Relaxed structures from a DFT study of C substituting for Si at the (101) twin boundary in MnP-type NiSi

They can include metastable forms and reference structures, such as a clean host or a free molecule. Learned potentials proposed many of the starting structures, and made any amorphous part.

A slab (CNi112Si111), relaxed in r2SCAN with the first 40 atoms held:
224
Lattice="6.6893 7.5588 0 -6.6893 7.5588 0 0 0 38.27" pbc="T T F"
Ni -0.835 4.032 16.086
Ni -0.835 11.591 16.086
Ni 2.51 3.987 16.232
Si -2.513 5.596 16.167
Si 0.843 5.596 16.166
Si 4.176 5.596 16.167
Ni 2.51 11.546 16.232
Si 0.843 13.155 16.166
Ni -5.717 7.916 16.297
Ni -2.641 7.917 16.297
Ni 0.972 7.916 16.297
Ni 4.048 7.916 16.297
Ni -2.233 2.606 17.647
Ni 0.563 2.605 17.648
Ni -2.233 10.165 17.647
Ni 0.563 10.163 17.648
Si -0.835 8.24 17.679
Si 5.854 8.24 17.679
Si -4.179 8.942 17.774
Si 2.51 8.942 17.774
Si -4.178 5.164 18.203
Si 2.511 5.164 18.203
Si -0.835 4.461 18.295
Ni -2.232 6.383 18.331
Ni 0.562 6.382 18.329
Ni 4.457 6.383 18.331
Si -0.835 12.02 18.295
Ni 0.562 13.941 18.329
Ni -2.638 4.144 19.686
Ni 0.971 4.143 19.681
Ni -2.638 11.704 19.686
Ni 0.971 11.702 19.681
Si 0.845 1.825 19.814
Ni -4.18 7.777 19.752
Ni 2.509 7.777 19.752
Si -2.514 9.383 19.81
Si 0.845 9.383 19.814
Si 4.175 9.383 19.81
Ni -0.833 7.823 19.89
Ni 5.856 7.823 19.89
Ni -0.884 3.491 6.474
Ni -5.8 7.308 6.542
Ni -2.559 7.309 6.543
Ni -0.787 11.047 6.473
Ni 2.51 11.036 6.485
Ni 2.51 3.78 6.587
Si -4.179 5.706 6.553
Si -0.797 5.783 6.606
Ni 1.217 6.982 6.642
Ni 3.818 6.993 6.638
Si -0.868 13.338 6.604
C 2.524 5.65 6.923
Si -0.921 1.196 6.982
Si -0.754 8.755 6.986
Si 2.512 8.849 7.041
Si -4.181 8.972 7.035
Si -2.52 3.122 7.879
Si 0.79 3.158 7.858
Si -2.461 10.718 7.86
Si 0.849 10.679 7.877
Si -2.526 6.291 8.525
Si 0.855 13.849 8.525
Ni 0.806 1.01 8.749
Si 0.788 6.216 8.664
Si 4.23 6.215 8.658
Ni -2.48 8.569 8.75
Ni 2.51 12.271 8.749
Ni -0.897 4.702 8.763
Ni 2.509 4.748 8.765
Ni 0.81 8.498 8.756
Ni 4.21 8.498 8.758
Ni -0.774 12.259 8.762
Ni -4.181 6.935 10.142
Ni -2.533 3.2 10.178
Ni 0.826 3.219 10.164
Ni -0.878 6.928 10.166
Ni 2.51 6.91 10.161
Ni 5.894 6.927 10.165
Ni -2.499 10.777 10.165
Ni 0.861 10.758 10.176
Si -0.844 1.627 10.311
Si -4.182 9.194 10.267
Si -0.829 9.185 10.31
Si 2.509 9.159 10.288
Si -4.179 4.727 10.986
Si -0.856 4.708 10.998
Si 2.511 4.708 10.998
Si -0.812 12.266 10.996
Si -5.836 6.636 11.721
Si -2.526 6.637 11.721
Si 0.817 6.641 11.706
Si 4.203 6.641 11.706
Si 0.837 2.183 12.273
Si -2.506 9.74 12.274
Si 0.841 9.728 12.276
Si 4.179 9.727 12.278
Ni 2.51 8.145 12.444
Ni -4.181 8.172 12.442
Ni 0.836 4.434 12.547
Ni -0.841 8.16 12.487
Ni 5.863 8.16 12.487
Ni -2.503 11.992 12.546
Ni -2.522 4.428 12.56
Ni 0.854 11.987 12.56
Ni -0.839 2.788 13.845
Ni -0.833 10.346 13.845
Ni -4.181 10.388 13.848
Ni 2.508 10.378 13.854
Ni -5.857 6.645 13.984
Ni -2.506 6.645 13.984
Ni 0.828 6.643 13.976
Ni 4.189 6.642 13.975
Si -0.838 5.077 14.114
Si -0.833 12.636 14.114
Si -4.18 5.073 14.18
Si 2.51 5.077 14.172
Si -4.18 8.187 14.672
Si 2.51 8.177 14.672
Si -0.835 8.148 14.797
Si 5.854 8.148 14.798
Si 0.833 2.524 15.403
Si -2.505 10.083 15.403
Si 0.835 10.08 15.406
Si 4.182 10.08 15.405
Si -2.505 6.311 20.572
Si 0.833 6.307 20.57
Si 4.184 6.311 20.572
Si 0.834 13.866 20.57
Si -0.834 4.372 21.178
Si -0.834 11.931 21.178
Si 2.508 4.409 21.302
Si 2.508 11.967 21.302
Si -4.18 8.863 21.809
Si 2.509 8.863 21.81
Si -0.835 1.306 21.867
Si -0.836 8.865 21.867
Ni -2.504 2.869 22.009
Ni 0.832 2.871 22.004
Ni -2.504 10.428 22.009
Ni 0.832 10.429 22.004
Ni -4.183 6.613 22.124
Ni -0.834 6.577 22.128
Ni 2.506 6.613 22.123
Ni -0.834 14.136 22.128
Ni -5.846 8.218 23.443
Ni -2.513 8.217 23.438
Ni 0.843 8.218 23.443
Ni 4.176 8.216 23.438
Ni -0.829 4.377 23.489
Ni 2.505 4.378 23.531
Ni -0.829 11.936 23.489
Ni 2.505 11.936 23.531
Si -2.505 5.95 23.669
Si 0.837 5.966 23.692
Si 4.184 5.95 23.668
Si 0.837 13.525 23.692
Si -2.506 2.861 24.275
Si 0.834 2.861 24.273
Si -2.506 10.42 24.275
Si 0.834 10.42 24.273
Si -0.828 0.939 25.005
Si -4.186 8.504 25.01
Si -0.829 8.498 25.005
Si 2.504 8.504 25.01
Si -4.188 5.414 25.646
Si -0.83 5.406 25.632
Si 2.501 5.414 25.646
Si -0.83 12.964 25.632
Ni -0.837 3.151 25.837
Ni 2.509 3.154 25.843
Ni -5.855 6.988 25.838
Ni -2.508 6.994 25.758
Ni 0.834 6.988 25.838
Ni 4.181 6.994 25.758
Ni -0.837 10.71 25.838
Ni 2.509 10.713 25.843
Ni -2.505 4.741 27.178
Ni 4.184 4.741 27.178
Ni 0.836 4.795 27.214
Ni 0.836 12.353 27.214
Ni -4.194 8.473 27.277
Ni -0.821 8.473 27.275
Ni 2.496 8.473 27.276
Ni 5.868 8.473 27.275
Si 0.837 2.508 27.406
Si -2.508 10.057 27.443
Si 0.837 10.067 27.406
Si 4.181 10.057 27.442
Si -2.506 6.924 27.981
Si 4.183 6.924 27.981
Si -5.853 6.981 28.199
Si 0.837 6.981 28.199
Si -4.162 5.039 28.79
Si -0.853 5.038 28.792
Si 2.527 5.039 28.789
Si -0.852 12.597 28.792
Si -0.848 1.983 29.339
Si -4.171 9.54 29.348
Si -0.848 9.542 29.34
Si 2.519 9.539 29.346
Ni 0.837 3.504 29.45
Ni 0.838 11.063 29.45
Ni -2.51 3.543 29.617
Ni -2.51 11.102 29.617
Ni -3.929 7.232 29.693
Ni -1.085 7.233 29.694
Ni 2.76 7.232 29.693
Ni 5.604 7.233 29.693
Ni -0.411 5.072 30.997
Ni 2.09 5.073 30.993
Si -2.505 5.747 30.986
Si 4.184 5.747 30.986
Ni -0.412 12.631 30.996
Ni 2.09 12.632 30.994
Si -5.852 7.02 31.051
Si 0.838 7.021 31.05
Si -2.504 8.93 31.166
Si 4.186 8.928 31.165
Ni -0.337 1.409 31.413
Ni -4.667 8.957 31.427
Ni -0.338 8.966 31.415
Ni 2.022 8.959 31.425
Si 0.848 3.303 31.798
Si 0.845 10.862 31.798

A slab (CNi112Si111), relaxed in r2SCAN with the first 40 atoms held:
224
Lattice="6.6893 7.5588 0 -6.6893 7.5588 0 0 0 38.27" pbc="T T F"
Ni -0.835 4.032 16.086
Ni -0.835 11.591 16.086
Ni 2.51 3.987 16.232
Si -2.513 5.596 16.167
Si 0.843 5.596 16.166
Si 4.176 5.596 16.167
Ni 2.51 11.546 16.232
Si 0.843 13.155 16.166
Ni -5.717 7.916 16.297
Ni -2.641 7.917 16.297
Ni 0.972 7.916 16.297
Ni 4.048 7.916 16.297
Ni -2.233 2.606 17.647
Ni 0.563 2.605 17.648
Ni -2.233 10.165 17.647
Ni 0.563 10.163 17.648
Si -0.835 8.24 17.679
Si 5.854 8.24 17.679
Si -4.179 8.942 17.774
Si 2.51 8.942 17.774
Si -4.178 5.164 18.203
Si 2.511 5.164 18.203
Si -0.835 4.461 18.295
Ni -2.232 6.383 18.331
Ni 0.562 6.382 18.329
Ni 4.457 6.383 18.331
Si -0.835 12.02 18.295
Ni 0.562 13.941 18.329
Ni -2.638 4.144 19.686
Ni 0.971 4.143 19.681
Ni -2.638 11.704 19.686
Ni 0.971 11.702 19.681
Si 0.845 1.825 19.814
Ni -4.18 7.777 19.752
Ni 2.509 7.777 19.752
Si -2.514 9.383 19.81
Si 0.845 9.383 19.814
Si 4.175 9.383 19.81
Ni -0.833 7.823 19.89
Ni 5.856 7.823 19.89
Ni -0.835 3.483 6.493
Ni 2.509 3.48 6.496
Si -4.18 5.721 6.548
Si 2.511 5.721 6.548
Ni -5.849 7.279 6.548
Ni -2.512 7.28 6.549
Ni 0.842 7.28 6.548
Ni 4.18 7.279 6.549
Ni -0.836 11.04 6.493
Ni 2.509 11.039 6.496
Si -0.835 5.726 6.551
Si -0.835 13.283 6.55
Si -0.835 1.274 7.085
Si -4.181 8.832 7.094
Si -0.836 8.831 7.086
Si 2.51 8.832 7.094
Si -2.506 3.148 7.88
Si 0.835 3.147 7.88
Si -2.506 10.706 7.88
Si 0.836 10.706 7.88
Si -2.507 6.268 8.539
Si 0.837 6.268 8.538
Si 4.184 6.268 8.539
Si 0.837 13.827 8.538
Ni -0.835 4.717 8.748
Ni 2.51 4.717 8.748
Ni -0.835 12.275 8.749
Ni 2.509 12.276 8.748
Ni 0.831 0.975 8.788
Ni -2.503 8.533 8.788
Ni 0.832 8.533 8.788
Ni 4.188 8.533 8.788
Ni -4.18 6.922 10.15
Ni 2.51 6.922 10.15
Ni -2.508 3.211 10.178
Ni 0.836 3.211 10.178
Ni -0.835 6.919 10.156
Ni 5.854 6.919 10.156
Ni -2.508 10.77 10.178
Ni 0.836 10.77 10.178
Si -0.837 1.619 10.32
Si -4.181 9.183 10.303
Si -0.837 9.178 10.319
Si 2.509 9.183 10.303
Si -0.834 4.714 10.988
Si 2.511 4.719 10.983
Si -0.834 12.272 10.988
Si 2.511 12.278 10.983
Si -5.854 6.637 11.704
Si -2.505 6.638 11.705
Si 0.835 6.638 11.704
Si 4.184 6.638 11.705
Si 0.837 2.176 12.283
Si -2.505 9.734 12.283
Si 0.837 9.735 12.283
Si 4.184 9.734 12.283
Ni -4.18 8.157 12.445
Ni 2.51 8.157 12.445
Ni -0.833 8.156 12.487
Ni 5.856 8.155 12.488
Ni -2.512 4.43 12.55
Ni 0.845 4.431 12.551
Ni -2.512 11.989 12.55
Ni 0.845 11.99 12.551
Ni -0.836 2.787 13.849
Ni -0.836 10.346 13.848
Ni -4.18 10.383 13.854
Ni 2.509 10.383 13.854
Ni -5.858 6.643 13.975
Ni -2.504 6.643 13.975
Ni 0.832 6.643 13.975
Ni 4.186 6.643 13.975
Si -0.835 5.077 14.112
Si -0.835 12.636 14.112
Si -4.18 5.074 14.173
Si 2.51 5.074 14.173
Si -4.18 8.181 14.673
Si 2.51 8.181 14.673
Si -0.835 8.146 14.798
Si 5.854 8.145 14.798
Si 0.835 2.522 15.406
Si -2.506 10.081 15.405
Si 0.834 10.081 15.405
Si 4.183 10.08 15.405
Si -2.504 6.309 20.572
Si 0.834 6.307 20.57
Si 4.186 6.31 20.575
Si 0.832 13.866 20.568
Si -0.833 4.369 21.181
Si -0.834 11.933 21.18
Si 2.509 4.41 21.305
Si 2.507 11.965 21.301
Si -4.181 8.862 21.808
Si 2.509 8.864 21.808
Si -0.83 1.308 21.868
Si -0.838 8.862 21.867
Ni -2.504 2.868 22.01
Ni 0.836 2.87 22.013
Ni -2.504 10.428 22.009
Ni 0.828 10.429 22.004
Ni -4.186 6.61 22.12
Ni -0.833 6.572 22.128
Ni 2.507 6.614 22.122
Ni -0.83 14.139 22.129
Ni -5.836 8.226 23.449
Ni -2.522 8.218 23.428
Ni 0.842 8.213 23.431
Ni 4.181 8.221 23.433
Ni -0.83 4.374 23.493
Ni 2.512 4.375 23.534
Ni -0.826 11.934 23.49
Ni 2.497 11.931 23.527
Si -2.512 5.945 23.659
Si 0.842 5.959 23.694
Si 4.187 5.953 23.67
Si 0.837 13.528 23.696
Si -2.516 2.862 24.28
Si 0.851 2.872 24.292
Si -2.502 10.421 24.276
Si 0.827 10.414 24.275
Si -0.824 0.939 25.001
Si -4.181 8.518 25.024
Si -0.832 8.491 24.985
Si 2.5 8.499 24.994
Si -4.186 5.401 25.641
Si -0.848 5.414 25.633
Si -0.823 12.962 25.641
Si 2.507 5.406 25.661
Ni -2.527 6.991 25.733
Ni -0.84 3.157 25.836
Ni -5.842 6.993 25.836
Ni 0.836 6.978 25.82
Ni 4.189 6.993 25.758
Ni -0.843 10.706 25.844
Ni 2.484 10.701 25.849
Ni 2.546 3.148 25.873
Ni -2.515 4.736 27.211
Ni 0.788 4.824 27.224
Ni 4.191 4.753 27.2
Ni -0.834 8.479 27.213
Ni 2.476 8.457 27.245
Ni 0.876 12.358 27.224
Ni -0.794 0.918 27.267
Ni -4.159 8.52 27.299
Si 0.849 2.536 27.401
Si 4.172 10.032 27.408
Si 0.768 10.062 27.458
Si -2.408 10.064 27.585
Si -2.475 6.961 27.938
Si 4.189 6.956 27.979
Si -5.82 6.998 28.189
Si 0.749 7.052 28.196
Si 2.481 5.097 28.748
Si -4.148 5.052 28.846
Si -0.811 12.617 28.755
Si -0.892 5.037 28.851
Si -0.847 1.997 29.312
Si 2.454 9.537 29.26
Ni 0.821 3.541 29.438
Si -4.151 9.627 29.395
Ni 0.874 11.117 29.468
Ni -2.553 3.47 29.561
Ni -3.923 7.263 29.631
Ni -2.526 11.271 29.598
Ni -1.124 7.194 29.674
Ni 2.713 7.269 29.657
Ni 5.645 7.261 29.672
Ni -0.456 5.015 31.05
Ni 2.104 5.102 30.959
Si 4.165 5.867 30.969
Si -5.847 6.966 31.049
Si 0.83 6.968 31.012
Ni -0.48 12.623 30.954
Ni 2.123 12.64 31.039
C -2.488 7.872 31.144
Si 4.147 9.016 31.103
Ni 1.795 9.037 31.283
Si -2.382 9.792 31.27
Ni -0.21 1.421 31.36
Si -2.513 6.034 31.399
Ni -4.375 8.753 31.502
Si 0.227 10.624 31.624
Si 1.144 3.187 31.697
Ni -0.63 8.556 31.669

A slab (CNi112Si111), relaxed in r2SCAN with the first 40 atoms held:
224
Lattice="6.6893 7.5588 0 -6.6893 7.5588 0 0 0 38.27" pbc="T T F"
Ni -0.835 4.032 16.086
Ni -0.835 11.591 16.086
Ni 2.51 3.987 16.232
Si -2.513 5.596 16.167
Si 0.843 5.596 16.166
Si 4.176 5.596 16.167
Ni 2.51 11.546 16.232
Si 0.843 13.155 16.166
Ni -5.717 7.916 16.297
Ni -2.641 7.917 16.297
Ni 0.972 7.916 16.297
Ni 4.048 7.916 16.297
Ni -2.233 2.606 17.647
Ni 0.563 2.605 17.648
Ni -2.233 10.165 17.647
Ni 0.563 10.163 17.648
Si -0.835 8.24 17.679
Si 5.854 8.24 17.679
Si -4.179 8.942 17.774
Si 2.51 8.942 17.774
Si -4.178 5.164 18.203
Si 2.511 5.164 18.203
Si -0.835 4.461 18.295
Ni -2.232 6.383 18.331
Ni 0.562 6.382 18.329
Ni 4.457 6.383 18.331
Si -0.835 12.02 18.295
Ni 0.562 13.941 18.329
Ni -2.638 4.144 19.686
Ni 0.971 4.143 19.681
Ni -2.638 11.704 19.686
Ni 0.971 11.702 19.681
Si 0.845 1.825 19.814
Ni -4.18 7.777 19.752
Ni 2.509 7.777 19.752
Si -2.514 9.383 19.81
Si 0.845 9.383 19.814
Si 4.175 9.383 19.81
Ni -0.833 7.823 19.89
Ni 5.856 7.823 19.89
Ni -0.837 3.437 6.475
Ni 2.465 3.492 6.517
Si -4.085 5.737 6.533
Si -0.832 5.673 6.527
Si 2.414 5.73 6.531
Ni 0.758 7.315 6.549
Ni -5.634 7.403 6.532
Ni 3.957 7.401 6.532
Ni -0.837 11.084 6.535
Ni 2.55 11.056 6.518
Ni -2.422 7.316 6.55
Si -0.839 1.168 6.971
Si -4.078 8.871 7.124
Si -0.832 8.919 7.076
Si 2.407 8.876 7.122
Si -2.467 3.113 7.893
Si 0.793 3.111 7.894
Si -2.521 10.8 7.91
Si 0.847 10.802 7.91
Si 4.195 6.259 8.444
Si 0.82 13.817 8.442
Si -2.471 6.294 8.541
Si 0.801 6.293 8.541
Ni -4.129 4.733 8.746
Ni 2.458 4.731 8.747
Ni 0.814 0.959 8.785
Ni -0.836 4.699 8.76
Ni 4.201 8.518 8.784
Ni -2.456 8.575 8.793
Ni 0.788 8.575 8.793
Ni -0.838 12.294 8.765
Ni -4.18 6.913 10.132
Ni 2.507 6.913 10.133
Ni 5.852 6.903 10.136
Ni -2.496 3.199 10.188
Ni 0.823 3.198 10.188
Ni -0.835 6.942 10.167
Ni -2.54 10.774 10.197
Ni 0.867 10.775 10.197
Si -0.838 1.599 10.319
Si -4.194 9.167 10.292
Si 2.52 9.168 10.294
Si -0.836 9.215 10.355
Si -4.168 4.726 10.982
Si -0.835 4.722 10.992
Si 2.499 4.726 10.983
Si -0.836 12.26 10.985
Si -5.853 6.634 11.687
Si -2.511 6.643 11.705
Si 0.84 6.641 11.706
Si 4.182 6.634 11.688
Si 0.837 2.171 12.288
Si -2.52 9.733 12.292
Si 0.85 9.734 12.291
Si 4.183 9.729 12.288
Ni -4.183 8.151 12.449
Ni 2.512 8.151 12.449
Ni 5.855 8.142 12.482
Ni -0.834 8.163 12.492
Ni -2.511 4.431 12.553
Ni 0.841 4.431 12.554
Ni -2.519 11.991 12.551
Ni 0.85 11.992 12.551
Ni -0.836 2.785 13.848
Ni -0.835 10.346 13.85
Ni -4.185 10.383 13.859
Ni 2.513 10.384 13.859
Ni -5.86 6.642 13.969
Ni -2.503 6.644 13.976
Ni 0.83 6.644 13.977
Ni 4.187 6.641 13.968
Si -0.836 5.077 14.113
Si -0.836 12.635 14.108
Si -4.18 5.077 14.173
Si 2.508 5.076 14.173
Si -4.182 8.179 14.673
Si 2.512 8.179 14.674
Si -0.835 8.148 14.801
Si 5.854 8.143 14.795
Si 0.832 2.52 15.406
Si -2.507 10.081 15.405
Si 0.836 10.082 15.406
Si 4.186 10.079 15.406
Si -2.505 6.31 20.571
Si 0.834 6.308 20.569
Si 4.185 6.311 20.57
Si 0.833 13.867 20.568
Si -0.833 4.371 21.176
Si -0.833 11.931 21.178
Si 2.508 4.409 21.302
Si 2.508 11.966 21.301
Si -4.18 8.864 21.811
Si 2.51 8.864 21.813
Si -0.835 1.305 21.871
Si -0.834 8.865 21.869
Ni -2.503 2.868 22.012
Ni 0.832 2.87 22.01
Ni -2.503 10.429 22.007
Ni 0.832 10.429 22.01
Ni -4.184 6.614 22.12
Ni -0.833 6.578 22.126
Ni 2.508 6.614 22.121
Ni -0.834 14.136 22.126
Ni -5.846 8.222 23.448
Ni -2.512 8.219 23.436
Ni 0.846 8.223 23.448
Ni 4.177 8.219 23.444
Ni -0.826 4.375 23.485
Ni 2.507 4.377 23.529
Ni -0.83 11.935 23.488
Ni 2.504 11.934 23.527
Si -2.505 5.951 23.661
Si 0.841 5.968 23.683
Si 4.184 5.954 23.67
Si 0.834 13.526 23.684
Si -2.505 2.863 24.279
Si 0.834 2.865 24.283
Si -2.505 10.42 24.272
Si 0.835 10.424 24.283
Si -0.83 0.94 25.024
Si -4.18 8.503 25.018
Si -0.832 8.498 25.012
Si 2.506 8.504 25.029
Si -4.181 5.412 25.629
Si -0.834 5.404 25.614
Si 2.504 5.415 25.641
Si -0.831 12.965 25.627
Ni -0.841 3.149 25.842
Ni 2.516 3.153 25.846
Ni -5.852 6.994 25.826
Ni -2.506 6.989 25.753
Ni 0.832 6.994 25.825
Ni 4.183 6.998 25.77
Ni -0.843 10.708 25.842
Ni 2.515 10.711 25.847
Ni -2.505 4.73 27.17
Ni 0.818 4.791 27.173
Ni 4.185 4.77 27.185
Ni 0.857 12.35 27.174
Ni -0.817 0.943 27.302
Ni -4.172 8.492 27.284
Ni -0.841 8.491 27.284
Ni 2.495 8.502 27.302
Si 0.855 2.505 27.413
Si 0.82 10.063 27.413
Si -2.507 10.073 27.455
Si 4.183 10.064 27.49
Si -2.507 6.918 27.977
Si 4.183 6.976 27.996
Si -5.82 6.999 28.163
Si 0.805 7 28.164
Si 2.475 5.104 28.724
Si -0.799 12.662 28.724
Si -4.167 5.036 28.758
Si -0.845 5.037 28.757
Si -0.819 2.012 29.445
Ni 0.87 3.543 29.392
Si 2.493 9.572 29.447
Ni 0.805 11.102 29.392
Si -4.123 9.536 29.479
Si -0.894 9.536 29.477
Ni -2.508 11.217 29.493
Ni -2.506 3.595 29.641
Ni -3.984 7.205 29.62
Ni -1.032 7.206 29.621
Ni 2.653 7.239 29.644
Ni 5.711 7.239 29.645
Si -2.508 5.845 30.912
Si 4.183 6.114 30.945
Ni -0.405 5.026 30.97
Ni 2.189 5.033 31.001
Si -5.809 6.976 31.048
Si 0.794 6.976 31.046
Ni -0.515 12.592 31
Ni 2.08 12.586 30.971
Si 4.182 9.502 31.392
C -2.509 11.904 31.44
Ni -0.369 1.286 31.513
Ni 2.043 8.845 31.513
Ni -4.505 8.853 31.545
Ni -0.509 8.855 31.542
Si 0.922 3.132 31.637
Si -2.507 10.062 31.601
Si 0.754 10.693 31.638
